Relaxed structures: P2/c InTaO4(010) on P21/c TaON(100)

1 cell of InTaO4(010) on 1 of TaON(100), with [100] along [010]; the film is strained by +4.4% and −0.1% in the plane and −2.2% along its normal. The learned potential PET-MAD placed the film on the substrate, for up to three pairs of terminations. DFT then relaxed up to 6 Å on each side of the interface, with the rest of the substrate held and the rest of the film rigid, and the same atoms of each slab alone.

The interface (8 In, 16 N, 48 O and 24 Ta atoms), relaxed in r2SCAN+rVV10:
96
Lattice="5.0313 0 0 0 5.1739 0 0 0 56" pbc="T T F"
O 1.169 0.209 7.442
O 1.349 2.797 7.442
Ta 2.157 1.401 8.584
Ta 0.357 3.987 8.587
N 3.767 0.172 9.175
N 3.779 2.757 9.177
N 1.295 0.059 9.929
N 1.22 2.645 9.93
Ta 4.754 1.399 10.544
Ta 2.793 3.986 10.542
O 3.395 2.288 11.67
O 4.152 4.875 11.669
O 0.858 1.373 12.323
O 1.659 3.96 12.321
Ta 2.291 2.242 13.427
Ta 0.225 4.829 13.427
N 3.742 0.995 14.158
N 3.805 3.582 14.158
N 1.29 0.886 14.717
N 1.226 3.473 14.717
Ta 4.807 2.226 15.448
Ta 2.74 4.813 15.448
O 4.168 0.496 16.572
O 3.379 3.083 16.572
O 0.864 2.208 17.19
O 1.652 4.795 17.19
Ta 0.225 0.478 18.314
Ta 2.291 3.065 18.314
N 3.742 1.818 19.046
N 3.805 4.405 19.046
N 1.29 1.709 19.605
N 1.226 4.296 19.605
Ta 2.74 0.463 20.336
Ta 4.807 3.049 20.336
O 4.18 1.312 21.449
O 3.379 3.9 21.458
O 1.657 0.445 22.08
O 0.871 3.033 22.088
Ta 0.231 1.31 23.199
Ta 2.29 3.882 23.209
N 3.806 0.049 23.897
N 3.733 2.613 23.885
N 1.301 2.541 24.533
N 1.203 5.14 24.493
Ta 2.75 1.252 25.223
Ta 4.775 3.891 25.176
O 4.249 2.115 26.246
O 3.17 4.532 26.177
O 2.013 1.518 27.206
O 0.341 4.458 27.174
In 3.496 3.154 27.892
Ta 1.025 0.481 28.431
O 4.926 2.012 28.985
O 2.168 4.153 29.09
O 2.098 1.486 30.022
O 4.912 4.619 29.99
Ta 0.967 3.038 30.534
In 3.482 0.424 31.258
O 4.711 2.233 31.66
O 2.249 3.819 31.696
O 2.277 1.212 32.971
O 4.696 4.824 32.968
In 3.486 3.018 33.319
Ta 0.97 0.431 34.11
O 4.949 2.064 34.541
O 2.022 3.973 34.539
O 2.023 1.387 35.708
O 4.947 4.648 35.706
Ta 0.969 3.019 36.138
In 3.485 0.431 36.929
O 4.697 2.235 37.28
O 2.278 3.799 37.279
O 2.277 1.212 38.625
O 4.696 4.824 38.623
In 3.486 3.018 38.974
Ta 0.97 0.431 39.765
O 4.949 2.064 40.196
O 2.022 3.973 40.194
O 2.023 1.387 41.363
O 4.947 4.648 41.36
Ta 0.969 3.019 41.793
In 3.485 0.431 42.583
O 4.697 2.235 42.935
O 2.278 3.799 42.934
O 2.278 1.216 44.26
O 4.697 4.819 44.257
In 3.487 3.018 44.636
Ta 0.971 0.43 45.378
O 4.949 2.044 45.834
O 2.026 3.996 45.832
O 2.041 1.435 46.99
O 4.927 4.6 46.985
Ta 0.963 3.015 47.505
In 3.482 0.424 48.028
O 4.782 2.031 48.559
O 2.176 3.998 48.562

The strained slab of P2/c InTaO4(010) alone (8 In, 32 O and 8 Ta atoms), relaxed in r2SCAN+rVV10:
48
Lattice="5.0313 0 0 0 5.1739 0 0 0 34.56" pbc="T T F"
O 2.195 1.396 6.662
O 4.805 4.61 6.662
In 3.5 3.002 7.187
Ta 0.984 0.415 7.719
O 4.94 1.998 8.246
O 2.062 4.008 8.246
O 2.04 1.392 9.389
O 4.962 4.615 9.389
Ta 0.985 3.003 9.846
In 3.5 0.416 10.594
O 4.711 2.218 10.969
O 2.291 3.788 10.969
O 2.292 1.197 12.298
O 4.71 4.809 12.296
In 3.501 3.002 12.647
Ta 0.984 0.416 13.438
O 4.964 2.049 13.869
O 2.037 3.958 13.867
O 2.038 1.372 15.036
O 4.961 4.633 15.034
Ta 0.984 3.004 15.466
In 3.5 0.416 16.256
O 4.711 2.22 16.608
O 2.292 3.784 16.607
O 2.292 1.197 17.953
O 4.71 4.809 17.951
In 3.501 3.002 18.302
Ta 0.984 0.416 19.092
O 4.964 2.049 19.523
O 2.037 3.958 19.521
O 2.038 1.372 20.691
O 4.961 4.633 20.688
Ta 0.984 3.004 21.12
In 3.5 0.416 21.911
O 4.711 2.22 22.262
O 2.292 3.784 22.262
O 2.293 1.201 23.588
O 4.712 4.804 23.585
In 3.502 3.003 23.964
Ta 0.986 0.415 24.706
O 4.964 2.029 25.162
O 2.041 3.981 25.159
O 2.056 1.42 26.318
O 4.941 4.585 26.313
Ta 0.978 3 26.833
In 3.496 0.409 27.356
O 4.797 2.016 27.887
O 2.191 3.983 27.889
